Relaxed surfaces of Mg2Au5Al (Pbam)

Miller indices refer to the conventional cell with roughly a = 5.7 Å, b = 11.1 Å, c = 4.4 Å. A slab's termination, or an adsorbate's site, needn't be the most stable one. Unless it was free, the lattice is the bulk crystal's, which may come from another functional.

A (041) slab with CO added as an adsorbate (Al16Au80CMg32O), relaxed in r2SCAN with the first 64 atoms held:
130
Lattice="11.2557 0 0 0 20.6174 0 0 0 21.81" pbc="T T F"
Au 4.568 3.612 5.938
Au 10.196 3.612 5.938
Au 3.874 13.921 5.938
Au 9.502 13.921 5.938
Mg 4.641 8.799 5.98
Mg 10.269 8.799 5.98
Mg 3.801 19.108 5.98
Mg 9.429 19.108 5.98
Au 2.802 1.174 6.094
Au 8.429 1.174 6.094
Au 0.325 6.245 6.118
Au 5.952 6.245 6.118
Au 0.012 11.482 6.094
Au 5.64 11.482 6.094
Au 2.489 16.554 6.118
Au 8.117 16.554 6.118
Al 0.003 1.268 6.166
Al 5.631 1.268 6.166
Mg 1.785 3.858 6.174
Mg 7.413 3.858 6.174
Au 3.136 6.402 6.217
Au 8.764 6.402 6.217
Al 2.811 11.577 6.166
Al 8.439 11.577 6.166
Mg 1.029 14.167 6.174
Mg 6.656 14.167 6.174
Au 5.306 16.711 6.217
Au 10.934 16.711 6.217
Au 1.782 9.128 6.294
Au 7.41 9.128 6.294
Au 1.032 19.437 6.294
Au 6.659 19.437 6.294
Mg 4.631 5.168 8.252
Mg 10.259 5.168 8.252
Au 3.808 10.279 8.252
Au 9.436 10.279 8.252
Mg 3.811 15.476 8.252
Mg 9.439 15.476 8.252
Au 4.634 20.588 8.252
Au 10.262 20.588 8.252
Au 0.445 2.601 8.408
Au 6.073 2.601 8.408
Al 2.747 7.836 8.401
Al 8.375 7.836 8.401
Au 2.369 12.91 8.408
Au 7.997 12.91 8.408
Al 0.067 18.144 8.401
Al 5.695 18.144 8.401
Au 0.017 7.866 8.532
Au 5.644 7.866 8.532
Au 2.797 18.175 8.532
Au 8.425 18.175 8.532
Mg 1.865 0.232 8.592
Mg 7.493 0.232 8.592
Mg 0.949 10.541 8.592
Mg 6.576 10.541 8.592
Au 3.246 2.771 8.662
Au 8.873 2.771 8.662
Au 5.196 13.08 8.662
Au 10.824 13.08 8.662
Au 1.791 5.373 8.782
Au 7.419 5.373 8.782
Au 1.023 15.682 8.782
Au 6.651 15.682 8.782
Au 3.846 6.665 10.528
Au 9.472 6.67 10.531
Au 4.597 16.979 10.525
Au 10.218 16.983 10.52
Au 2.395 9.261 10.647
Mg 4.675 1.513 10.722
Mg 10.302 1.513 10.723
Au 8.023 9.269 10.656
Mg 3.76 11.813 10.707
Mg 9.392 11.815 10.712
Au 0.412 19.587 10.66
Au 6.041 19.584 10.659
Au 5.612 4.19 10.791
Au 11.237 4.192 10.787
Au 2.82 14.491 10.812
Au 8.451 14.501 10.788
Al 2.88 4.214 10.907
Al 8.506 4.214 10.908
Au 5.197 9.444 10.906
Au 10.826 9.452 10.894
Al 5.56 14.522 10.901
Al 11.183 14.527 10.912
Au 3.241 19.765 10.904
Au 8.868 19.763 10.904
Au 1.811 1.774 11.063
Au 7.44 1.77 11.063
Mg 1.005 6.877 11.075
Mg 6.634 6.878 11.072
Au 0.998 12.093 11.101
Au 6.63 12.07 11.055
Mg 1.804 17.198 11.052
Mg 7.433 17.192 11.072
Au 3.843 2.927 13.035
Au 9.468 2.924 13.037
Au 4.608 13.215 13.011
Au 10.194 13.231 13.015
Au 2.518 5.632 13.112
Au 8.148 5.633 13.11
Mg 3.851 8.178 13.133
Mg 9.477 8.187 13.131
Al 5.63 10.773 13.148
Al 11.223 10.769 13.144
Au 5.916 15.946 13.103
Au 0.286 15.976 13.087
Mg 4.591 18.515 13.134
Mg 10.207 18.511 13.135
Al 2.814 0.484 13.151
Al 8.439 0.479 13.152
Au 5.606 0.571 13.23
Au 11.23 0.572 13.231
Au 5.33 5.813 13.223
Au 10.958 5.814 13.224
Au 2.85 10.842 13.194
Au 8.447 10.862 13.225
Au 8.732 16.129 13.22
Au 3.109 16.16 13.197
Mg 0.985 3.249 13.343
Mg 6.616 3.248 13.344
Mg 7.441 13.557 13.34
Au 1.064 8.446 13.388
Au 6.692 8.433 13.394
Mg 1.832 13.57 13.375
Au 1.737 18.769 13.378
Au 7.371 18.761 13.389
C 1.598 13.423 15.616
O 1.479 13.354 16.734

A (041) slab with CO added as an adsorbate (Al16Au80CMg32O), relaxed in r2SCAN with the first 64 atoms held:
130
Lattice="11.2557 0 0 0 20.6174 0 0 0 21.81" pbc="T T F"
Au 4.568 3.612 5.938
Au 10.196 3.612 5.938
Au 3.874 13.921 5.938
Au 9.502 13.921 5.938
Mg 4.641 8.799 5.98
Mg 10.269 8.799 5.98
Mg 3.801 19.108 5.98
Mg 9.429 19.108 5.98
Au 2.802 1.174 6.094
Au 8.429 1.174 6.094
Au 0.325 6.245 6.118
Au 5.952 6.245 6.118
Au 0.012 11.482 6.094
Au 5.64 11.482 6.094
Au 2.489 16.554 6.118
Au 8.117 16.554 6.118
Al 0.003 1.268 6.166
Al 5.631 1.268 6.166
Mg 1.785 3.858 6.174
Mg 7.413 3.858 6.174
Au 3.136 6.402 6.217
Au 8.764 6.402 6.217
Al 2.811 11.577 6.166
Al 8.439 11.577 6.166
Mg 1.029 14.167 6.174
Mg 6.656 14.167 6.174
Au 5.306 16.711 6.217
Au 10.934 16.711 6.217
Au 1.782 9.128 6.294
Au 7.41 9.128 6.294
Au 1.032 19.437 6.294
Au 6.659 19.437 6.294
Mg 4.631 5.168 8.252
Mg 10.259 5.168 8.252
Au 3.808 10.279 8.252
Au 9.436 10.279 8.252
Mg 3.811 15.476 8.252
Mg 9.439 15.476 8.252
Au 4.634 20.588 8.252
Au 10.262 20.588 8.252
Au 0.445 2.601 8.408
Au 6.073 2.601 8.408
Al 2.747 7.836 8.401
Al 8.375 7.836 8.401
Au 2.369 12.91 8.408
Au 7.997 12.91 8.408
Al 0.067 18.144 8.401
Al 5.695 18.144 8.401
Au 0.017 7.866 8.532
Au 5.644 7.866 8.532
Au 2.797 18.175 8.532
Au 8.425 18.175 8.532
Mg 1.865 0.232 8.592
Mg 7.493 0.232 8.592
Mg 0.949 10.541 8.592
Mg 6.576 10.541 8.592
Au 3.246 2.771 8.662
Au 8.873 2.771 8.662
Au 5.196 13.08 8.662
Au 10.824 13.08 8.662
Au 1.791 5.373 8.782
Au 7.419 5.373 8.782
Au 1.023 15.682 8.782
Au 6.651 15.682 8.782
Au 3.842 6.666 10.531
Au 9.474 6.671 10.531
Au 4.607 16.989 10.533
Au 10.231 16.98 10.528
Au 6.064 19.58 10.645
Mg 4.686 1.523 10.721
Mg 10.312 1.52 10.696
Au 2.397 9.271 10.655
Au 8.025 9.268 10.658
Mg 3.771 11.812 10.72
Mg 9.396 11.818 10.72
Au 0.438 19.581 10.659
Au 5.606 4.195 10.779
Au 11.249 4.185 10.784
Au 2.841 14.485 10.784
Au 8.459 14.495 10.786
Al 2.859 4.204 10.891
Al 8.51 4.218 10.9
Au 5.199 9.447 10.902
Au 10.825 9.449 10.901
Al 5.568 14.522 10.908
Al 11.188 14.517 10.904
Au 3.266 19.768 10.926
Au 8.888 19.757 10.902
Mg 1.819 17.168 11.043
Au 7.445 1.773 11.063
Mg 1.005 6.88 11.065
Mg 6.631 6.878 11.064
Au 1.003 12.077 11.059
Au 6.633 12.075 11.057
Mg 7.447 17.184 11.068
Au 1.83 1.739 11.171
Au 9.465 2.949 13.026
Au 3.881 2.994 13.024
Au 4.612 13.216 13.033
Au 10.234 13.225 13.036
Al 8.43 0.474 13.146
Au 2.519 5.655 13.106
Au 8.15 5.654 13.106
Mg 3.865 8.194 13.136
Mg 9.487 8.202 13.138
Al 0.014 10.783 13.145
Al 5.643 10.771 13.147
Au 0.315 15.933 13.096
Au 5.941 15.935 13.113
Mg 4.617 18.482 13.128
Mg 10.223 18.482 13.133
Al 2.949 0.496 13.198
Au 5.648 0.564 13.225
Au 11.131 0.559 13.187
Au 5.331 5.81 13.22
Au 10.959 5.834 13.221
Au 2.842 10.87 13.224
Au 8.463 10.87 13.222
Au 3.134 16.107 13.195
Au 8.76 16.108 13.214
Mg 0.977 3.286 13.327
Mg 6.633 3.257 13.342
Mg 1.837 13.55 13.34
Mg 7.462 13.549 13.343
Au 1.746 18.75 13.322
Au 1.08 8.446 13.384
Au 6.703 8.428 13.383
Au 7.39 18.733 13.382
C 2.445 0.58 15.141
O 2.227 0.579 16.262

A (201) slab with C added as an adsorbate (Al8Au40CMg16), relaxed in RPBE with the first 32 atoms held:
65
Lattice="10.5781 0 0 0 11.3253 0 0 0 22.3121" pbc="T T F"
Au 5.97 1.105 5.839
Au 0.681 4.557 5.839
Au 3.203 2.674 5.91
Au 8.492 2.988 5.91
Mg 0.552 1.68 5.959
Mg 5.841 3.983 5.959
Au 8.814 0.002 6.306
Au 3.525 5.661 6.306
Al 3.595 0.098 6.36
Al 8.884 5.564 6.36
Au 8.874 8.207 6.426
Au 3.585 8.781 6.426
Au 6.319 6.774 6.49
Au 1.03 10.214 6.49
Mg 1.063 7.276 6.602
Mg 6.352 9.712 6.602
Mg 7.373 1.615 8.231
Mg 2.084 4.048 8.231
Au 2.174 1.141 8.398
Au 7.463 4.522 8.398
Au 10.082 2.667 8.479
Au 4.793 2.996 8.479
Al 4.977 5.677 8.595
Al 10.266 11.311 8.595
Au 4.992 0.014 8.81
Au 10.281 5.648 8.81
Au 5.133 8.303 8.935
Au 10.422 8.685 8.935
Mg 7.852 7.317 8.956
Mg 2.563 9.671 8.956
Au 2.519 6.765 9.064
Au 7.808 10.223 9.064
Au 9.011 1.111 10.732
Au 3.658 4.555 10.714
Au 6.396 2.634 10.831
Au 1.077 3.001 10.83
Mg 8.928 4.008 10.861
Au 6.459 5.612 11.049
Au 1.274 11.308 11.02
Mg 3.658 1.674 11.06
Al 6.597 11.317 11.204
Al 1.237 5.622 11.261
Au 1.403 8.308 11.309
Au 6.77 8.58 11.313
Au 9.323 6.773 11.436
Au 4.15 10.18 11.424
Mg 4.133 7.299 11.53
Mg 9.45 9.681 11.542
Mg 10.369 1.708 13.233
Mg 4.933 3.904 13.224
Al 2.676 0.007 13.434
Au 7.836 3.178 13.436
Au 10.365 4.65 13.364
Au 5.683 1.131 13.486
C 3.65 1.736 13.465
Al 7.852 5.783 13.457
Au 8.161 11.236 13.55
Au 2.174 3.191 13.595
Au 2.712 5.97 13.569
Mg 0.354 7.459 13.885
Au 8.271 8.32 13.917
Au 2.991 8.807 13.857
Mg 5.706 9.609 13.85
Au 0.31 10.324 13.912
Au 5.504 6.731 13.957

A (201) slab with C added as an adsorbate (Al8Au40CMg16), relaxed in RPBE with the first 32 atoms held:
65
Lattice="10.5781 0 0 0 11.3253 0 0 0 22.3121" pbc="T T F"
Au 5.97 1.105 5.839
Au 0.681 4.557 5.839
Au 3.203 2.674 5.91
Au 8.492 2.988 5.91
Mg 0.552 1.68 5.959
Mg 5.841 3.983 5.959
Au 8.814 0.002 6.306
Au 3.525 5.661 6.306
Al 3.595 0.098 6.36
Al 8.884 5.564 6.36
Au 8.874 8.207 6.426
Au 3.585 8.781 6.426
Au 6.319 6.774 6.49
Au 1.03 10.214 6.49
Mg 1.063 7.276 6.602
Mg 6.352 9.712 6.602
Mg 7.373 1.615 8.231
Mg 2.084 4.048 8.231
Au 2.174 1.141 8.398
Au 7.463 4.522 8.398
Au 10.082 2.667 8.479
Au 4.793 2.996 8.479
Al 4.977 5.677 8.595
Al 10.266 11.311 8.595
Au 4.992 0.014 8.81
Au 10.281 5.648 8.81
Au 5.133 8.303 8.935
Au 10.422 8.685 8.935
Mg 7.852 7.317 8.956
Mg 2.563 9.671 8.956
Au 2.519 6.765 9.064
Au 7.808 10.223 9.064
Au 8.905 1.106 10.731
Au 3.723 4.533 10.745
Mg 3.641 1.586 10.832
Mg 8.937 3.987 10.829
Au 6.314 2.592 10.91
Au 1.105 3.077 10.863
Au 1.114 0.1 10.966
Au 6.533 5.609 11.03
Al 1.236 5.711 11.18
Al 6.54 11.284 11.222
Au 6.788 8.558 11.331
Au 4.173 10.019 11.324
Au 9.371 6.81 11.432
Au 1.564 8.479 11.458
Mg 9.396 9.701 11.562
Mg 4.189 7.145 11.715
Mg 10.388 1.528 13.209
Mg 5.132 3.901 13.242
Al 2.57 10.955 13.198
Au 5.118 0.894 13.335
Au 7.923 2.954 13.343
Au 10.396 4.479 13.329
Au 2.575 2.251 13.37
Al 7.978 5.571 13.442
Au 2.56 5.252 13.457
Au 7.857 11.305 13.613
Mg 0.472 7.307 13.839
C 1.697 9.257 13.778
Au 8.256 8.121 13.948
Mg 5.691 9.463 13.875
Au 5.699 6.56 14.113
Au 10.338 10.138 14.126
Au 3.355 8.011 14.289

A (041) slab with C added as an adsorbate (Al8Au40CMg16), relaxed in RPBE with the first 32 atoms held:
65
Lattice="5.7337 0 0 0 21.0796 0 0 0 21.9668" pbc="T T F"
Au 4.682 3.618 5.839
Au 3.918 14.158 5.839
Au 2.845 1.147 6.045
Mg 4.791 8.927 6.043
Au 0.022 11.687 6.045
Mg 3.81 19.467 6.043
Au 0.31 6.299 6.056
Au 2.557 16.839 6.056
Al 5.702 1.263 6.206
Au 3.169 6.533 6.185
Au 1.873 9.323 6.247
Al 2.899 11.802 6.206
Au 5.432 17.073 6.185
Au 0.994 19.863 6.247
Mg 1.85 3.899 6.268
Mg 1.017 14.439 6.268
Mg 4.717 5.204 8.236
Mg 3.883 15.744 8.236
Au 3.874 10.431 8.309
Au 4.727 20.971 8.309
Al 2.786 7.943 8.432
Al 0.081 18.483 8.432
Au 0.454 2.587 8.475
Au 2.413 13.126 8.475
Mg 1.916 0.169 8.627
Au 0.048 7.946 8.596
Mg 0.951 10.709 8.627
Au 2.819 18.486 8.596
Au 3.315 2.77 8.736
Au 5.286 13.309 8.736
Au 1.827 5.434 8.875
Au 1.04 15.974 8.875
Au 3.818 6.748 10.621
Au 4.761 17.31 10.601
Au 0.468 19.945 10.744
Au 5.665 4.203 10.823
Au 2.336 9.409 10.765
Au 2.971 14.744 10.844
Mg 4.778 1.464 10.858
Au 5.204 9.553 10.941
Mg 3.795 12.007 10.907
Au 3.341 20.148 10.988
Au 1.856 1.719 11.15
Al 2.922 4.228 11.074
Au 0.939 12.271 11.138
Al 5.717 14.815 11.054
Mg 0.893 6.943 11.238
Mg 1.966 17.524 11.198
Mg 3.59 8.189 13.188
Mg 4.735 18.829 13.217
Al 2.789 0.342 13.281
Au 3.771 2.816 13.271
Au 2.264 5.586 13.343
Au 4.929 13.623 13.322
Au 0.6 16.34 13.296
Au 3.486 16.296 13.326
Au 5.681 0.452 13.435
Au 5.085 5.552 13.369
Al 5.496 10.499 13.403
C 0.903 12.093 13.391
Mg 0.862 3.129 13.462
Au 2.96 11.019 13.499
Mg 2.129 13.874 13.551
Au 1.854 19.031 13.606
Au 0.701 8.127 13.765

A (041) slab with C added as an adsorbate (Al8Au40CMg16), relaxed in RPBE with the first 32 atoms held:
65
Lattice="5.7337 0 0 0 21.0796 0 0 0 21.9668" pbc="T T F"
Au 4.682 3.618 5.839
Au 3.918 14.158 5.839
Au 2.845 1.147 6.045
Mg 4.791 8.927 6.043
Au 0.022 11.687 6.045
Mg 3.81 19.467 6.043
Au 0.31 6.299 6.056
Au 2.557 16.839 6.056
Al 5.702 1.263 6.206
Au 3.169 6.533 6.185
Au 1.873 9.323 6.247
Al 2.899 11.802 6.206
Au 5.432 17.073 6.185
Au 0.994 19.863 6.247
Mg 1.85 3.899 6.268
Mg 1.017 14.439 6.268
Mg 4.717 5.204 8.236
Mg 3.883 15.744 8.236
Au 3.874 10.431 8.309
Au 4.727 20.971 8.309
Al 2.786 7.943 8.432
Al 0.081 18.483 8.432
Au 0.454 2.587 8.475
Au 2.413 13.126 8.475
Mg 1.916 0.169 8.627
Au 0.048 7.946 8.596
Mg 0.951 10.709 8.627
Au 2.819 18.486 8.596
Au 3.315 2.77 8.736
Au 5.286 13.309 8.736
Au 1.827 5.434 8.875
Au 1.04 15.974 8.875
Au 3.818 6.744 10.614
Au 4.73 17.248 10.594
Au 2.385 9.41 10.729
Au 0.505 19.904 10.701
Au 5.581 4.232 10.818
Mg 3.819 11.996 10.852
Au 2.932 14.747 10.87
Mg 4.858 1.428 11.037
Au 5.24 9.563 11.001
Al 5.688 14.748 11.046
Au 3.389 20.049 10.979
Al 2.789 4.229 11.052
Au 1.967 1.673 11.173
Mg 0.912 6.969 11.205
Au 1.001 12.239 11.156
Mg 1.921 17.473 11.264
Mg 3.831 8.295 13.228
Au 4.796 13.369 13.247
Mg 5.014 18.696 13.178
Al 3.154 0.288 13.252
Al 0.071 10.87 13.28
Au 0.457 16.076 13.324
C 4.747 1.451 13.421
Mg 0.701 3.08 13.366
Au 3.607 3.307 13.394
Au 2.297 5.78 13.356
Au 5.198 5.841 13.37
Au 2.904 11.011 13.427
Au 3.35 16.322 13.422
Mg 1.994 13.709 13.455
Au 1.013 8.468 13.612
Au 2.188 18.929 13.727
Au 0.634 0.167 13.811

A (041) slab with C added as an adsorbate (Al8Au40CMg16), relaxed in RPBE with the first 32 atoms held:
65
Lattice="5.7337 0 0 0 21.0796 0 0 0 21.9668" pbc="T T F"
Au 4.682 3.618 5.839
Au 3.918 14.158 5.839
Au 2.845 1.147 6.045
Mg 4.791 8.927 6.043
Au 0.022 11.687 6.045
Mg 3.81 19.467 6.043
Au 0.31 6.299 6.056
Au 2.557 16.839 6.056
Al 5.702 1.263 6.206
Au 3.169 6.533 6.185
Au 1.873 9.323 6.247
Al 2.899 11.802 6.206
Au 5.432 17.073 6.185
Au 0.994 19.863 6.247
Mg 1.85 3.899 6.268
Mg 1.017 14.439 6.268
Mg 4.717 5.204 8.236
Mg 3.883 15.744 8.236
Au 3.874 10.431 8.309
Au 4.727 20.971 8.309
Al 2.786 7.943 8.432
Al 0.081 18.483 8.432
Au 0.454 2.587 8.475
Au 2.413 13.126 8.475
Mg 1.916 0.169 8.627
Au 0.048 7.946 8.596
Mg 0.951 10.709 8.627
Au 2.819 18.486 8.596
Au 3.315 2.77 8.736
Au 5.286 13.309 8.736
Au 1.827 5.434 8.875
Au 1.04 15.974 8.875
Au 3.857 6.704 10.616
Au 4.716 17.3 10.603
Au 2.494 9.351 10.746
Au 0.437 19.973 10.738
Au 5.674 4.222 10.814
Mg 4.712 1.465 10.877
Mg 3.827 12.006 10.86
Au 2.943 14.78 10.859
Au 5.355 9.622 11.006
Au 3.299 20.076 11.016
Au 1.813 1.726 11.131
Al 2.913 4.235 11.136
Au 1.022 12.315 11.13
Al 5.675 14.794 11.051
Mg 0.946 6.967 11.261
Mg 1.861 17.482 11.251
Al 2.609 0.255 13.244
Mg 4.172 8.174 13.249
Au 4.732 13.447 13.248
Mg 4.607 18.727 13.242
Au 3.591 2.765 13.333
Al 0.093 11.019 13.251
Au 0.32 16.161 13.332
Au 5.499 0.355 13.439
Mg 0.7 3.002 13.458
Au 4.784 5.347 13.496
Au 2.022 5.502 13.503
Au 3.066 10.99 13.494
Mg 1.925 13.726 13.452
Au 3.188 16.295 13.466
C 0.427 6.91 13.579
Au 1.341 8.789 13.712
Au 1.693 18.942 13.66

A (201) slab with Cl added as an adsorbate (Al8Au40ClMg16), relaxed in r2SCAN with the first 32 atoms held:
65
Lattice="10.3391 0 0 0 11.1437 0 0 0 22.1009" pbc="T T F"
Au 2.166 1.153 5.947
Mg 7.257 1.593 5.877
Mg 2.087 3.979 5.877
Au 7.336 4.419 5.947
Au 9.828 2.641 5.957
Au 4.658 2.931 5.957
Au 4.958 0.024 6.323
Al 10.157 0.051 6.287
Al 4.988 5.52 6.287
Au 10.127 5.548 6.323
Au 5.03 8.148 6.435
Au 10.2 8.568 6.435
Au 2.522 6.708 6.487
Mg 7.718 7.139 6.476
Mg 2.549 9.577 6.476
Au 7.691 10.008 6.487
Mg 3.614 1.599 8.245
Mg 8.783 3.973 8.245
Au 8.833 1.104 8.338
Au 3.663 4.467 8.338
Au 6.258 2.614 8.381
Au 1.088 2.957 8.381
Al 1.242 5.606 8.554
Al 6.412 11.109 8.554
Au 1.251 0.022 8.686
Au 6.421 5.55 8.686
Au 1.414 8.213 8.849
Au 6.584 8.503 8.849
Mg 4.049 7.191 8.887
Mg 9.218 9.525 8.887
Au 9.162 6.679 8.95
Au 3.992 10.037 8.95
Au 0.001 4.459 10.633
Au 5.224 1.114 10.652
Mg 10.319 1.613 10.711
Au 2.679 2.71 10.657
Mg 5.159 3.971 10.708
Au 7.76 2.887 10.77
Au 2.782 5.62 10.92
Au 7.968 11.096 10.892
Al 2.782 0.066 11.008
Al 7.919 5.516 11.024
Au 5.528 6.702 11.249
Au 8.07 8.199 11.204
Au 2.9 8.573 11.244
Mg 0.411 7.153 11.273
Mg 5.578 9.554 11.339
Au 0.384 10.126 11.516
Au 1.638 1.341 12.998
Mg 1.48 4.119 13.115
Au 6.598 4.427 13.11
Mg 6.665 1.572 13.157
Au 9.361 2.569 13.175
Au 4.132 3.004 13.171
Au 4.253 11.141 13.24
Au 9.313 5.448 13.271
Al 4.218 5.661 13.306
Al 9.403 0.024 13.536
Au 9.705 8.219 13.497
Au 1.926 6.834 13.574
Au 4.557 8.288 13.634
Au 7.108 10.002 13.637
Mg 7.073 7.149 13.725
Mg 1.948 9.642 13.903
Cl 0.258 10.614 15.466

A (201) slab with Cl added as an adsorbate (Al8Au40ClMg16), relaxed in r2SCAN with the first 32 atoms held:
65
Lattice="10.3391 0 0 0 11.1437 0 0 0 22.1009" pbc="T T F"
Au 2.166 1.153 5.947
Mg 7.257 1.593 5.877
Mg 2.087 3.979 5.877
Au 7.336 4.419 5.947
Au 9.828 2.641 5.957
Au 4.658 2.931 5.957
Au 4.958 0.024 6.323
Al 10.157 0.051 6.287
Al 4.988 5.52 6.287
Au 10.127 5.548 6.323
Au 5.03 8.148 6.435
Au 10.2 8.568 6.435
Au 2.522 6.708 6.487
Mg 7.718 7.139 6.476
Mg 2.549 9.577 6.476
Au 7.691 10.008 6.487
Mg 3.614 1.599 8.245
Mg 8.783 3.973 8.245
Au 8.833 1.104 8.338
Au 3.663 4.467 8.338
Au 6.258 2.614 8.381
Au 1.088 2.957 8.381
Al 1.242 5.606 8.554
Al 6.412 11.109 8.554
Au 1.251 0.022 8.686
Au 6.421 5.55 8.686
Au 1.414 8.213 8.849
Au 6.584 8.503 8.849
Mg 4.049 7.191 8.887
Mg 9.218 9.525 8.887
Au 9.162 6.679 8.95
Au 3.992 10.037 8.95
Au 5.217 1.096 10.648
Au 10.326 4.448 10.628
Mg 10.321 1.606 10.7
Au 2.603 2.64 10.732
Mg 5.13 3.948 10.681
Au 7.765 2.89 10.751
Au 2.738 5.558 10.879
Au 7.986 11.099 10.881
Al 2.807 0.04 11.035
Al 7.913 5.516 11.032
Au 2.959 8.488 11.203
Au 0.415 10.021 11.241
Mg 0.396 7.162 11.331
Au 8.058 8.162 11.269
Au 5.529 6.674 11.382
Mg 5.582 9.526 11.37
Au 1.56 1.133 13.102
Mg 6.644 1.592 13.137
Au 9.341 2.561 13.135
Mg 1.443 3.965 13.134
Au 6.593 4.41 13.054
Au 4.119 2.919 13.15
Al 4.059 5.514 13.227
Au 9.389 5.533 13.24
Au 4.293 11.09 13.282
Al 9.469 11.104 13.287
Au 4.291 8.204 13.62
Au 9.721 8.484 13.601
Au 7.13 10.092 13.592
Au 1.755 6.666 13.685
Mg 1.91 9.566 13.745
Mg 7.208 7.112 13.872
Cl 5.816 7.401 15.704

A (041) slab with Cl added as an adsorbate (Al16Au80ClMg32), relaxed in r2SCAN with the first 64 atoms held:
129
Lattice="11.2557 0 0 0 20.6174 0 0 0 21.81" pbc="T T F"
Au 4.568 3.612 5.938
Au 10.196 3.612 5.938
Au 3.874 13.921 5.938
Au 9.502 13.921 5.938
Mg 4.641 8.799 5.98
Mg 10.269 8.799 5.98
Mg 3.801 19.108 5.98
Mg 9.429 19.108 5.98
Au 2.802 1.174 6.094
Au 8.429 1.174 6.094
Au 0.325 6.245 6.118
Au 5.952 6.245 6.118
Au 0.012 11.482 6.094
Au 5.64 11.482 6.094
Au 2.489 16.554 6.118
Au 8.117 16.554 6.118
Al 0.003 1.268 6.166
Al 5.631 1.268 6.166
Mg 1.785 3.858 6.174
Mg 7.413 3.858 6.174
Au 3.136 6.402 6.217
Au 8.764 6.402 6.217
Al 2.811 11.577 6.166
Al 8.439 11.577 6.166
Mg 1.029 14.167 6.174
Mg 6.656 14.167 6.174
Au 5.306 16.711 6.217
Au 10.934 16.711 6.217
Au 1.782 9.128 6.294
Au 7.41 9.128 6.294
Au 1.032 19.437 6.294
Au 6.659 19.437 6.294
Mg 4.631 5.168 8.252
Mg 10.259 5.168 8.252
Au 3.808 10.279 8.252
Au 9.436 10.279 8.252
Mg 3.811 15.476 8.252
Mg 9.439 15.476 8.252
Au 4.634 20.588 8.252
Au 10.262 20.588 8.252
Au 0.445 2.601 8.408
Au 6.073 2.601 8.408
Al 2.747 7.836 8.401
Al 8.375 7.836 8.401
Au 2.369 12.91 8.408
Au 7.997 12.91 8.408
Al 0.067 18.144 8.401
Al 5.695 18.144 8.401
Au 0.017 7.866 8.532
Au 5.644 7.866 8.532
Au 2.797 18.175 8.532
Au 8.425 18.175 8.532
Mg 1.865 0.232 8.592
Mg 7.493 0.232 8.592
Mg 0.949 10.541 8.592
Mg 6.576 10.541 8.592
Au 3.246 2.771 8.662
Au 8.873 2.771 8.662
Au 5.196 13.08 8.662
Au 10.824 13.08 8.662
Au 1.791 5.373 8.782
Au 7.419 5.373 8.782
Au 1.023 15.682 8.782
Au 6.651 15.682 8.782
Au 3.849 6.671 10.525
Au 9.487 6.671 10.531
Au 4.58 16.993 10.538
Au 10.215 16.968 10.529
Au 0.398 19.567 10.645
Mg 4.67 1.528 10.724
Mg 10.321 1.518 10.67
Au 5.658 4.234 10.742
Au 2.406 9.275 10.661
Au 8.033 9.279 10.655
Mg 3.771 11.82 10.721
Mg 9.398 11.816 10.723
Au 6.005 19.585 10.671
Au 0.035 4.165 10.824
Au 2.835 14.504 10.792
Au 8.453 14.495 10.792
Al 2.853 4.211 10.889
Al 8.534 4.221 10.892
Au 5.207 9.455 10.906
Au 10.833 9.453 10.904
Al 5.558 14.525 10.908
Al 11.184 14.507 10.896
Au 3.213 19.82 10.904
Au 8.833 19.759 10.877
Au 7.442 1.785 11.047
Mg 1.008 6.885 11.065
Mg 6.642 6.895 11.067
Au 1.008 12.079 11.064
Au 6.635 12.079 11.052
Mg 1.787 17.2 11.072
Mg 7.419 17.19 11.061
Au 1.834 1.788 11.31
Au 4.033 3.093 12.942
Au 9.518 2.957 13.011
Au 4.616 13.211 13.031
Au 10.222 13.202 13.036
Al 8.38 0.486 13.132
Au 10.993 0.481 13.105
Au 2.54 5.666 13.097
Au 8.185 5.66 13.093
Mg 3.885 8.195 13.135
Mg 9.512 8.196 13.14
Al 0.023 10.775 13.148
Al 5.663 10.773 13.15
Au 0.269 15.894 13.09
Au 5.885 15.95 13.107
Mg 10.22 18.445 13.12
Mg 4.575 18.544 13.149
Au 5.366 5.813 13.23
Au 10.992 5.802 13.234
Au 2.852 10.874 13.231
Au 8.462 10.862 13.237
Au 8.709 16.12 13.215
Au 3.07 16.181 13.21
Au 5.627 0.607 13.259
Mg 1.845 13.561 13.337
Mg 7.45 13.554 13.342
Au 1.773 18.941 13.327
Al 2.983 0.622 13.389
Mg 6.728 3.267 13.368
Au 1.097 8.441 13.386
Au 6.721 8.426 13.39
Au 7.366 18.741 13.366
Mg 1.022 3.256 13.562
Cl 2.011 1.688 15.237
